Relaxed structures from a DFT study of the fcc Rh(111) / 2 atomic planes of bcc Mo(110) / fcc Rh(111) junction

They can include metastable forms and reference structures, such as a clean host or a free molecule. Learned potentials proposed many of the starting structures, and made any amorphous part.

The stack (Mo10Rh60), relaxed in r2SCAN under constraints:
70
Lattice="5.3249 0 0 1.3708 6.894 0 0 0 38" pbc="T T F"
Rh 2.656 1.523 6.5
Rh 5.319 1.523 6.5
Rh 1.338 3.821 6.5
Rh 4.001 3.821 6.5
Rh 2.683 6.119 6.5
Rh 5.345 6.119 6.5
Rh 1.324 0.759 8.708
Rh 3.986 0.759 8.708
Rh 2.668 3.057 8.708
Rh 5.33 3.057 8.708
Rh 1.35 5.355 8.708
Rh 4.012 5.355 8.708
Rh 2.655 0 10.887
Rh 1.329 2.295 10.89
Rh 3.989 2.296 10.893
Rh 2.676 4.592 10.891
Rh 5.339 4.592 10.887
Rh 6.687 6.893 10.886
Rh 2.644 1.536 13.116
Rh 5.301 1.546 13.089
Rh 1.351 3.822 13.097
Rh 4.004 3.832 13.121
Rh 2.698 6.121 13.093
Rh 5.377 6.122 13.08
Rh 1.263 0.741 15.265
Rh 4.068 5.402 15.268
Rh 3.974 0.778 15.4
Rh 5.329 3.05 15.359
Rh 1.405 5.323 15.38
Rh 2.703 3.05 15.494
Mo 1.883 0.893 17.586
Mo 4.174 2.26 17.636
Mo 1.227 3.623 17.609
Mo 3.622 4.929 17.642
Mo 6.046 6.372 17.582
Mo 3.281 0.147 19.739
Mo 0.328 1.522 19.739
Mo 2.243 5.755 19.71
Mo 2.603 2.937 19.795
Mo 5.143 4.278 19.78
Rh 1.851 0.661 21.867
Rh 4.533 0.644 21.998
Rh 0.604 2.965 21.971
Rh 4.545 5.31 21.987
Rh 3.313 2.963 22.094
Rh 1.867 5.212 22.091
Rh 3.216 1.416 24.247
Rh 0.56 1.431 24.265
Rh 1.924 3.71 24.278
Rh 4.587 3.732 24.281
Rh 3.224 6.035 24.25
Rh 5.898 6.026 24.258
Rh 1.893 2.186 26.472
Rh 4.553 2.189 26.476
Rh 3.241 4.49 26.476
Rh 5.904 4.489 26.477
Rh 1.915 6.789 26.47
Rh 4.578 6.784 26.468
Rh 1.882 0.655 28.655
Rh 4.545 0.655 28.655
Rh 3.227 2.953 28.655
Rh 5.889 2.953 28.655
Rh 1.908 5.251 28.655
Rh 4.571 5.251 28.655
Rh 0.552 1.419 30.862
Rh 3.215 1.419 30.862
Rh 1.897 3.717 30.862
Rh 4.559 3.717 30.862
Rh 3.241 6.015 30.862
Rh 5.904 6.015 30.862

The stack (Mo10Rh60), relaxed in r2SCAN under constraints:
70
Lattice="5.3249 0 0 1.3708 6.894 0 0 0 38" pbc="T T F"
Rh 2.656 1.523 6.5
Rh 5.319 1.523 6.5
Rh 1.338 3.821 6.5
Rh 4.001 3.821 6.5
Rh 2.683 6.119 6.5
Rh 5.345 6.119 6.5
Rh 1.324 0.759 8.708
Rh 3.986 0.759 8.708
Rh 2.668 3.057 8.708
Rh 5.33 3.057 8.708
Rh 1.35 5.355 8.708
Rh 4.012 5.355 8.708
Rh 1.338 2.297 10.888
Rh 4.001 2.296 10.885
Rh 2.673 4.592 10.895
Rh 5.337 4.594 10.892
Rh 4.021 6.889 10.887
Rh 6.684 6.889 10.892
Rh 2.688 1.532 13.081
Rh 5.342 1.522 13.095
Rh 1.324 3.837 13.117
Rh 3.988 3.838 13.093
Rh 2.685 6.125 13.119
Rh 5.356 6.127 13.099
Rh 1.393 0.79 15.271
Rh 5.277 3.034 15.263
Rh 4.002 5.344 15.348
Rh 4.035 0.749 15.405
Rh 2.647 3.092 15.401
Rh 1.355 5.353 15.5
Mo 0.786 0.499 17.611
Mo 3.282 1.903 17.607
Mo 5.792 3.303 17.624
Mo 2.813 4.666 17.619
Mo 5.159 6.039 17.597
Mo 4.652 1.196 19.752
Mo 1.838 2.592 19.767
Mo 4.334 4 19.763
Mo 1.335 5.351 19.778
Mo 3.679 6.723 19.754
Rh 5.149 6.036 21.874
Rh 2.49 1.405 21.971
Rh 1.102 3.747 21.97
Rh 2.504 6.044 22.027
Rh 5.187 1.461 22.108
Rh 3.745 3.704 22.106
Rh 1.149 0.657 24.281
Rh 3.812 0.659 24.256
Rh 2.448 2.964 24.293
Rh 5.12 2.973 24.279
Rh 1.15 5.263 24.276
Rh 3.821 5.264 24.256
Rh 1.135 2.199 26.489
Rh 3.798 2.198 26.486
Rh 2.486 4.5 26.487
Rh 5.147 4.499 26.482
Rh 3.834 6.797 26.479
Rh 6.495 6.796 26.482
Rh 2.468 1.438 28.666
Rh 5.13 1.438 28.666
Rh 1.15 3.736 28.666
Rh 3.812 3.736 28.666
Rh 2.494 6.034 28.666
Rh 5.157 6.034 28.666
Rh 1.135 0.674 30.874
Rh 3.798 0.674 30.874
Rh 2.48 2.972 30.874
Rh 5.142 2.972 30.874
Rh 1.162 5.27 30.874
Rh 3.824 5.27 30.874

The stack (Mo10Rh60), relaxed in r2SCAN under constraints:
70
Lattice="5.3249 0 0 1.3708 6.894 0 0 0 38" pbc="T T F"
Rh 2.656 1.523 6.5
Rh 5.319 1.523 6.5
Rh 1.338 3.821 6.5
Rh 4.001 3.821 6.5
Rh 2.683 6.119 6.5
Rh 5.345 6.119 6.5
Rh 1.324 0.759 8.708
Rh 3.986 0.759 8.708
Rh 2.668 3.057 8.708
Rh 5.33 3.057 8.708
Rh 1.35 5.355 8.708
Rh 4.012 5.355 8.708
Rh 1.332 2.292 10.877
Rh 3.994 2.295 10.884
Rh 2.677 4.59 10.895
Rh 5.341 4.591 10.883
Rh 4.025 6.89 10.886
Rh 6.69 6.887 10.893
Rh 2.656 1.537 13.087
Rh 5.299 1.527 13.076
Rh 1.343 3.835 13.112
Rh 3.997 3.832 13.089
Rh 2.717 6.118 13.124
Rh 5.387 6.113 13.09
Rh 2.723 0.028 15.279
Rh 1.286 2.272 15.253
Rh 3.961 2.318 15.409
Rh 5.346 4.605 15.355
Rh 1.396 6.877 15.43
Rh 2.662 4.608 15.515
Mo 4.61 1.16 17.618
Mo 1.778 2.592 17.606
Mo 4.127 3.923 17.597
Mo 1.133 5.305 17.628
Mo 3.47 6.674 17.608
Mo 0.748 0.495 19.774
Mo 3.235 1.879 19.752
Mo 5.585 3.243 19.771
Mo 2.609 4.617 19.771
Mo 4.925 5.97 19.773
Rh 4.092 3.905 21.884
Rh 5.376 1.623 21.982
Rh 1.449 3.907 22.035
Rh 2.81 6.174 21.972
Rh 2.701 1.572 22.116
Rh 5.515 6.225 22.108
Rh 1.401 0.833 24.299
Rh 4.075 0.84 24.287
Rh 2.775 3.132 24.264
Rh 5.428 3.133 24.287
Rh 1.475 5.418 24.287
Rh 4.137 5.422 24.259
Rh 0.09 0.067 26.494
Rh 2.752 0.066 26.492
Rh 1.439 2.368 26.494
Rh 4.101 2.367 26.489
Rh 2.788 4.665 26.486
Rh 5.448 4.664 26.489
Rh 2.766 1.604 28.672
Rh 5.428 1.604 28.672
Rh 1.448 3.902 28.672
Rh 4.11 3.902 28.672
Rh 2.792 6.2 28.672
Rh 5.455 6.2 28.672
Rh 1.433 0.84 30.88
Rh 4.096 0.84 30.88
Rh 2.778 3.138 30.88
Rh 5.44 3.138 30.88
Rh 1.46 5.436 30.88
Rh 4.122 5.436 30.88

The stack (Mo10Rh60), relaxed in r2SCAN under constraints:
70
Lattice="5.3249 0 0 1.3708 6.894 0 0 0 38" pbc="T T F"
Rh 2.656 1.523 6.5
Rh 5.319 1.523 6.5
Rh 1.338 3.821 6.5
Rh 4.001 3.821 6.5
Rh 2.683 6.119 6.5
Rh 5.345 6.119 6.5
Rh 1.324 0.759 8.708
Rh 3.986 0.759 8.708
Rh 2.668 3.057 8.708
Rh 5.33 3.057 8.708
Rh 1.35 5.355 8.708
Rh 4.012 5.355 8.708
Rh 1.332 2.292 10.877
Rh 3.993 2.296 10.883
Rh 2.678 4.589 10.896
Rh 5.342 4.59 10.885
Rh 4.025 6.889 10.885
Rh 6.69 6.888 10.893
Rh 2.654 1.539 13.084
Rh 5.296 1.53 13.076
Rh 1.344 3.827 13.119
Rh 4.001 3.834 13.098
Rh 2.712 6.118 13.117
Rh 5.39 6.109 13.088
Rh 2.715 0.023 15.254
Rh 1.284 2.264 15.273
Rh 3.95 2.332 15.401
Rh 5.35 4.612 15.374
Rh 1.384 6.88 15.419
Rh 2.66 4.606 15.513
Mo 4.657 1.271 17.59
Mo 1.779 2.703 17.635
Mo 4.161 4.013 17.619
Mo 1.213 5.38 17.638
Mo 3.519 6.745 17.577
Mo 0.742 0.588 19.741
Mo 3.14 1.883 19.742
Mo 5.583 3.347 19.789
Mo 2.773 4.721 19.801
Mo 5.066 6.11 19.75
Rh 3.547 6.888 21.86
Rh 4.833 0.008 22
Rh 0.868 2.247 21.974
Rh 4.806 4.592 21.963
Rh 3.549 2.327 22.115
Rh 2.111 4.573 22.109
Rh 2.191 1.507 24.262
Rh 4.852 1.513 24.278
Rh 0.818 3.811 24.299
Rh 3.491 3.837 24.298
Rh 2.188 6.128 24.259
Rh 4.848 6.115 24.277
Rh 0.838 2.28 26.484
Rh 3.498 2.285 26.491
Rh 2.174 4.581 26.499
Rh 4.839 4.583 26.492
Rh 3.523 6.878 26.481
Rh 6.185 6.88 26.488
Rh 0.823 0.75 28.668
Rh 3.485 0.75 28.668
Rh 2.167 3.047 28.668
Rh 4.83 3.047 28.668
Rh 3.512 5.345 28.668
Rh 6.174 5.345 28.668
Rh 2.156 1.514 30.876
Rh 4.818 1.514 30.876
Rh 0.837 3.812 30.876
Rh 3.5 3.812 30.876
Rh 2.182 6.11 30.876
Rh 4.844 6.11 30.876

The stack (Mo10Rh59), relaxed in r2SCAN under constraints:
69
Lattice="5.3249 0 0 1.3708 6.894 0 0 0 38" pbc="T T F"
Rh 2.656 1.523 6.5
Rh 5.319 1.523 6.5
Rh 1.338 3.821 6.5
Rh 4.001 3.821 6.5
Rh 2.683 6.119 6.5
Rh 5.345 6.119 6.5
Rh 1.324 0.759 8.708
Rh 3.986 0.759 8.708
Rh 2.668 3.057 8.708
Rh 5.33 3.057 8.708
Rh 1.35 5.355 8.708
Rh 4.012 5.355 8.708
Rh 2.658 0 10.887
Rh 1.322 2.295 10.901
Rh 3.985 2.302 10.895
Rh 2.676 4.59 10.898
Rh 5.349 4.587 10.887
Rh 6.684 6.889 10.874
Rh 2.695 6.127 13.034
Rh 2.645 1.529 13.145
Rh 5.28 1.5 13.061
Rh 4.038 3.853 13.088
Rh 5.371 6.113 13.086
Rh 1.381 3.793 13.18
Rh 3.777 0.561 15.387
Rh 0.886 1.962 15.387
Rh 3.236 3.208 15.437
Rh 5.493 4.764 15.368
Rh 2.665 6.001 15.503
Mo 2.093 0.825 17.412
Mo 4.539 2.193 17.407
Mo 1.537 3.621 17.373
Mo 3.945 4.954 17.455
Mo 6.344 6.352 17.456
Mo 3.54 0.176 19.587
Mo 0.723 1.573 19.583
Mo 3.032 2.93 19.562
Mo 5.415 4.271 19.582
Mo 2.429 5.63 19.587
Rh 1.521 3.611 21.699
Rh 2.787 1.341 21.766
Rh 4.163 3.608 21.843
Rh 5.544 5.893 21.797
Rh 5.41 1.286 21.91
Rh 2.899 5.942 21.943
Rh 1.465 2.094 24.065
Rh 4.127 2.099 24.095
Rh 2.827 4.381 24.078
Rh 5.499 4.382 24.099
Rh 1.523 6.678 24.097
Rh 4.2 6.684 24.109
Rh 1.48 0.556 26.303
Rh 4.142 0.555 26.304
Rh 2.815 2.85 26.296
Rh 5.48 2.851 26.299
Rh 1.504 5.149 26.301
Rh 4.165 5.149 26.305
Rh 2.811 1.316 28.483
Rh 5.474 1.316 28.483
Rh 1.493 3.614 28.483
Rh 4.156 3.614 28.483
Rh 2.838 5.912 28.483
Rh 5.5 5.912 28.483
Rh 1.482 2.08 30.691
Rh 4.144 2.08 30.691
Rh 2.826 4.378 30.691
Rh 5.488 4.378 30.691
Rh 1.508 6.676 30.691
Rh 4.17 6.676 30.691

One of the parted halves (Mo10Rh30), relaxed in r2SCAN with the first 12 atoms held:
40
Lattice="5.3249 0 0 1.3708 6.894 0 0 0 38" pbc="T T F"
Rh 2.656 1.523 6.5
Rh 5.319 1.523 6.5
Rh 1.338 3.821 6.5
Rh 4.001 3.821 6.5
Rh 2.683 6.119 6.5
Rh 5.345 6.119 6.5
Rh 1.324 0.759 8.708
Rh 3.986 0.759 8.708
Rh 2.668 3.057 8.708
Rh 5.33 3.057 8.708
Rh 1.35 5.355 8.708
Rh 4.012 5.355 8.708
Rh 1.33 2.296 10.891
Rh 3.991 2.296 10.896
Rh 2.678 4.591 10.891
Rh 5.34 4.592 10.888
Rh 4.027 6.893 10.885
Rh 6.689 6.893 10.885
Rh 2.642 1.541 13.116
Rh 5.306 1.542 13.093
Rh 1.348 3.828 13.098
Rh 4.003 3.828 13.122
Rh 2.701 6.116 13.084
Rh 5.375 6.132 13.08
Rh 1.271 0.731 15.251
Rh 4.076 5.398 15.256
Rh 3.966 0.808 15.395
Rh 5.32 3.056 15.363
Rh 1.391 5.343 15.397
Rh 2.666 3.064 15.509
Mo 1.769 1.058 17.623
Mo 4.131 2.374 17.641
Mo 1.153 3.778 17.633
Mo 3.503 5.108 17.618
Mo 5.988 6.519 17.602
Mo 3.16 0.296 19.626
Mo 5.597 1.69 19.646
Mo 5.004 4.465 19.642
Mo 2.117 5.862 19.628
Mo 2.638 3.086 19.669

One of the parted halves (Rh30), relaxed in r2SCAN with the first 12 atoms held:
30
Lattice="5.3249 0 0 1.3708 6.894 0 0 0 38" pbc="T T F"
Rh 1.882 0.655 28.655
Rh 4.545 0.655 28.655
Rh 3.227 2.953 28.655
Rh 5.889 2.953 28.655
Rh 1.908 5.251 28.655
Rh 4.571 5.251 28.655
Rh 0.552 1.419 30.862
Rh 3.215 1.419 30.862
Rh 1.897 3.717 30.862
Rh 4.559 3.717 30.862
Rh 3.241 6.015 30.862
Rh 5.904 6.015 30.862
Rh 1.895 0.661 22.083
Rh 4.558 0.661 22.083
Rh 3.24 2.958 22.084
Rh 5.902 2.958 22.084
Rh 1.922 5.256 22.083
Rh 4.585 5.256 22.083
Rh 1.907 3.723 24.25
Rh 0.564 1.425 24.251
Rh 3.226 1.425 24.252
Rh 4.57 3.723 24.252
Rh 3.252 6.021 24.252
Rh 5.915 6.021 24.251
Rh 1.896 2.189 26.455
Rh 4.559 2.189 26.455
Rh 3.24 4.487 26.455
Rh 5.902 4.487 26.455
Rh 1.922 6.785 26.455
Rh 4.584 6.785 26.455
